Relaxed structures from a DFT study of CH3C(CH)O adsorbed on Si-terminated CoSi2(111)

They can include metastable forms and reference structures, such as a clean host or a free molecule. Learned potentials proposed many of the starting structures, and made any amorphous part.

A slab (C3Co36H4OSi72), relaxed in rev-vdW-DF2 with the first 54 atoms held:
116
Lattice="11.3475 0 0 -5.6737 9.8272 0 0 0 27.5" pbc="T T F"
Si 0 2.184 6
Si 3.783 2.184 6
Si 7.565 2.184 6
Si -1.891 5.46 6
Si 1.891 5.46 6
Si 5.674 5.46 6
Si -3.782 8.735 6
Si 0 8.735 6
Si 3.783 8.735 6
Co 1.891 1.092 6.772
Co 5.674 1.092 6.772
Co 9.456 1.092 6.772
Co 0 4.368 6.772
Co 3.783 4.368 6.772
Co 7.565 4.368 6.772
Co -1.891 7.643 6.772
Co 1.891 7.643 6.772
Co 5.674 7.643 6.772
Si 0 0 7.544
Si 3.783 0 7.544
Si 7.565 0 7.544
Si -1.891 3.276 7.544
Si 1.891 3.276 7.544
Si 5.674 3.276 7.544
Si -3.783 6.552 7.544
Si 0 6.552 7.544
Si 3.783 6.552 7.544
Si 1.891 1.092 9.088
Si 5.674 1.092 9.088
Si 9.456 1.092 9.088
Si 0 4.368 9.088
Si 3.783 4.368 9.088
Si 7.565 4.368 9.088
Si -1.891 7.643 9.088
Si 1.891 7.643 9.088
Si 5.674 7.643 9.088
Co 0 0 9.861
Co 3.783 0 9.861
Co 7.565 0 9.861
Co -1.891 3.276 9.861
Co 1.891 3.276 9.861
Co 5.674 3.276 9.861
Co -3.783 6.552 9.861
Co 0 6.552 9.861
Co 3.783 6.552 9.861
Si 0 2.184 10.633
Si 3.783 2.184 10.633
Si 7.565 2.184 10.633
Si -1.891 5.46 10.633
Si 1.891 5.46 10.633
Si 5.674 5.46 10.633
Si -3.782 8.735 10.633
Si 0 8.735 10.633
Si 3.783 8.735 10.633
Si -1.863 3.26 12.194
Si 1.925 3.255 12.194
Si 5.71 3.252 12.192
Si -3.75 6.54 12.194
Si 0.028 6.533 12.194
Si 3.816 6.535 12.189
Si -5.639 9.817 12.189
Si -1.86 9.814 12.187
Si 1.921 9.811 12.191
Co 0.025 2.177 12.938
Co 3.817 2.168 12.935
Co 7.597 2.163 12.941
Co -1.867 5.445 12.945
Co 1.921 5.445 12.934
Co 5.704 5.438 12.935
Co -3.748 8.727 12.948
Co 0.024 8.72 12.937
Co 3.812 8.724 12.941
Si 1.911 1.087 13.721
Si 5.697 1.074 13.716
Si 9.489 1.077 13.719
Si 7.589 4.348 13.715
Si 0.023 4.356 13.714
Si 3.806 4.352 13.711
Si -1.87 7.634 13.713
Si 1.914 7.631 13.702
Si 5.701 7.632 13.673
Si 3.825 2.164 15.238
Si 5.699 5.421 15.249
Si 1.913 5.457 15.241
Si 0.042 8.705 15.242
Si 7.589 2.147 15.258
Si 0.025 2.175 15.262
Si -1.876 5.457 15.262
Si 3.795 8.716 15.266
Si -3.765 8.76 15.267
Co 5.69 7.615 15.945
Co 1.911 1.148 16.048
Co 5.679 1.052 16.025
Co 9.497 1.064 16.025
Co 3.806 4.342 16.022
Co 7.59 4.332 16.018
Co 0.008 4.367 16.023
Co 1.91 7.622 16.009
Co -1.882 7.659 16.024
Si 7.569 6.528 16.647
Si 5.695 3.25 16.692
Si -1.878 3.254 16.701
Si 1.895 3.337 16.663
Si 0.002 6.548 16.69
Si 3.804 6.534 16.678
Si -5.637 9.795 16.726
Si 1.913 9.817 16.702
Si -1.891 9.805 16.753
C 2.544 0.925 17.97
O -5.188 9.644 18.436
H 3.243 1.603 18.489
C 1.618 0.342 18.853
C 1.806 0.289 20.333
H 2.769 0.715 20.634
H -3.925 9.068 20.667
H 0.987 0.829 20.835

A slab (C3Co36H4OSi72), relaxed in rev-vdW-DF2 with the first 54 atoms held:
116
Lattice="11.3475 0 0 -5.6737 9.8272 0 0 0 27.5" pbc="T T F"
Si 0 2.184 6
Si 3.783 2.184 6
Si 7.565 2.184 6
Si -1.891 5.46 6
Si 1.891 5.46 6
Si 5.674 5.46 6
Si -3.782 8.735 6
Si 0 8.735 6
Si 3.783 8.735 6
Co 1.891 1.092 6.772
Co 5.674 1.092 6.772
Co 9.456 1.092 6.772
Co 0 4.368 6.772
Co 3.783 4.368 6.772
Co 7.565 4.368 6.772
Co -1.891 7.643 6.772
Co 1.891 7.643 6.772
Co 5.674 7.643 6.772
Si 0 0 7.544
Si 3.783 0 7.544
Si 7.565 0 7.544
Si -1.891 3.276 7.544
Si 1.891 3.276 7.544
Si 5.674 3.276 7.544
Si -3.783 6.552 7.544
Si 0 6.552 7.544
Si 3.783 6.552 7.544
Si 1.891 1.092 9.088
Si 5.674 1.092 9.088
Si 9.456 1.092 9.088
Si 0 4.368 9.088
Si 3.783 4.368 9.088
Si 7.565 4.368 9.088
Si -1.891 7.643 9.088
Si 1.891 7.643 9.088
Si 5.674 7.643 9.088
Co 0 0 9.861
Co 3.783 0 9.861
Co 7.565 0 9.861
Co -1.891 3.276 9.861
Co 1.891 3.276 9.861
Co 5.674 3.276 9.861
Co -3.783 6.552 9.861
Co 0 6.552 9.861
Co 3.783 6.552 9.861
Si 0 2.184 10.633
Si 3.783 2.184 10.633
Si 7.565 2.184 10.633
Si -1.891 5.46 10.633
Si 1.891 5.46 10.633
Si 5.674 5.46 10.633
Si -3.782 8.735 10.633
Si 0 8.735 10.633
Si 3.783 8.735 10.633
Si -1.866 3.253 12.188
Si 1.916 3.267 12.191
Si 5.705 3.253 12.191
Si -3.755 6.536 12.188
Si 0.032 6.536 12.194
Si 3.809 6.533 12.187
Si -5.653 9.806 12.191
Si -1.863 9.81 12.192
Si 1.914 9.803 12.184
Co 0.026 2.167 12.942
Co 3.802 2.174 12.926
Co -1.868 5.439 12.933
Co 1.92 5.449 12.946
Co 5.7 5.441 12.932
Co -3.761 8.722 12.94
Co 3.802 8.71 12.948
Co 7.593 2.158 12.956
Co 0.02 8.717 12.952
Si 1.916 1.08 13.708
Si 5.689 1.078 13.7
Si 9.479 1.071 13.689
Si 0.022 4.359 13.704
Si 3.805 4.36 13.713
Si 7.587 4.351 13.699
Si -1.874 7.627 13.705
Si 1.902 7.633 13.736
Si 5.689 7.626 13.702
Si 3.802 2.19 15.235
Si -1.88 5.444 15.241
Si 5.726 5.429 15.229
Si -3.772 8.725 15.25
Si 0.035 2.18 15.252
Si 7.58 2.168 15.285
Si 1.926 5.449 15.255
Si 0.018 8.72 15.276
Si 3.778 8.722 15.25
Co 1.924 1.093 16.014
Co 5.671 1.096 15.99
Co 9.495 1.084 15.973
Co 0.032 4.358 16.011
Co 3.806 4.376 16.027
Co 7.592 4.355 16.009
Co -1.894 7.638 16.011
Co 1.879 7.624 16.045
Co 5.662 7.626 16.01
Si -0.067 6.514 16.649
Si -5.627 9.819 16.635
Si 3.792 0.001 16.682
Si 7.521 0.017 16.719
Si -1.864 3.282 16.673
Si 1.92 3.268 16.688
Si 5.679 3.27 16.685
Si 3.864 6.504 16.723
Si 7.564 6.55 16.682
O 2.734 7.24 17.891
C 2.462 9.522 18.456
C 2.938 8.299 18.771
H 8.242 0.502 19.185
H 4.721 7.599 19.698
C 3.697 7.895 19.988
H 3.229 7.024 20.472
H 3.762 8.722 20.704

A slab (C3Co36H4OSi72), relaxed in rev-vdW-DF2 with the first 54 atoms held:
116
Lattice="11.3475 0 0 -5.6737 9.8272 0 0 0 27.5" pbc="T T F"
Si 0 2.184 6
Si 3.783 2.184 6
Si 7.565 2.184 6
Si -1.891 5.46 6
Si 1.891 5.46 6
Si 5.674 5.46 6
Si -3.782 8.735 6
Si 0 8.735 6
Si 3.783 8.735 6
Co 1.891 1.092 6.772
Co 5.674 1.092 6.772
Co 9.456 1.092 6.772
Co 0 4.368 6.772
Co 3.783 4.368 6.772
Co 7.565 4.368 6.772
Co -1.891 7.643 6.772
Co 1.891 7.643 6.772
Co 5.674 7.643 6.772
Si 0 0 7.544
Si 3.783 0 7.544
Si 7.565 0 7.544
Si -1.891 3.276 7.544
Si 1.891 3.276 7.544
Si 5.674 3.276 7.544
Si -3.783 6.552 7.544
Si 0 6.552 7.544
Si 3.783 6.552 7.544
Si 1.891 1.092 9.088
Si 5.674 1.092 9.088
Si 9.456 1.092 9.088
Si 0 4.368 9.088
Si 3.783 4.368 9.088
Si 7.565 4.368 9.088
Si -1.891 7.643 9.088
Si 1.891 7.643 9.088
Si 5.674 7.643 9.088
Co 0 0 9.861
Co 3.783 0 9.861
Co 7.565 0 9.861
Co -1.891 3.276 9.861
Co 1.891 3.276 9.861
Co 5.674 3.276 9.861
Co -3.783 6.552 9.861
Co 0 6.552 9.861
Co 3.783 6.552 9.861
Si 0 2.184 10.633
Si 3.783 2.184 10.633
Si 7.565 2.184 10.633
Si -1.891 5.46 10.633
Si 1.891 5.46 10.633
Si 5.674 5.46 10.633
Si -3.782 8.735 10.633
Si 0 8.735 10.633
Si 3.783 8.735 10.633
Si -1.864 3.261 12.193
Si 1.925 3.256 12.191
Si 5.702 3.252 12.184
Si -3.758 6.53 12.19
Si 0.035 6.544 12.191
Si 3.814 6.53 12.188
Si -5.646 9.812 12.188
Si -1.863 9.811 12.188
Si 1.915 9.813 12.195
Co 0.029 2.171 12.94
Co 7.592 2.168 12.949
Co 1.92 5.444 12.941
Co -1.859 5.453 12.925
Co -3.759 8.718 12.934
Co 0.021 8.727 12.946
Co 3.81 8.716 12.933
Co 3.81 2.16 12.95
Co 5.697 5.435 12.958
Si 1.915 1.076 13.705
Si 5.703 1.083 13.734
Si 9.478 1.077 13.702
Si 3.801 4.347 13.694
Si 0.017 4.358 13.705
Si 7.592 4.355 13.699
Si -1.873 7.637 13.715
Si 1.91 7.636 13.702
Si 5.691 7.628 13.699
Si 3.821 2.173 15.249
Si -1.872 5.469 15.232
Si -3.801 8.708 15.23
Si 3.808 8.723 15.24
Si 0.024 2.175 15.251
Si 7.584 2.171 15.274
Si 5.694 5.445 15.286
Si 1.898 5.457 15.252
Si 0.003 8.727 15.256
Co 1.934 1.077 16.015
Co 5.716 1.078 16.044
Co 9.49 1.089 16.007
Co 0.003 4.372 16.01
Co 3.779 4.357 15.98
Co 7.604 4.376 15.99
Co 1.892 7.634 16.007
Co 5.679 7.632 16.01
Co -1.884 7.655 16.03
Si 1.866 3.269 16.642
Si 1.979 9.793 16.643
Si -1.877 3.281 16.677
Si 5.747 3.297 16.716
Si -3.765 6.548 16.684
Si -0.006 6.548 16.686
Si 3.779 6.559 16.673
Si -5.653 9.826 16.683
Si -1.949 9.78 16.727
O 4.855 0.697 17.889
C 5.134 2.978 18.454
C 4.652 1.755 18.769
H 5.035 3.783 19.186
H 2.863 1.062 19.685
C 3.887 1.355 19.982
H 4.349 0.482 20.468
H 3.82 2.182 20.697
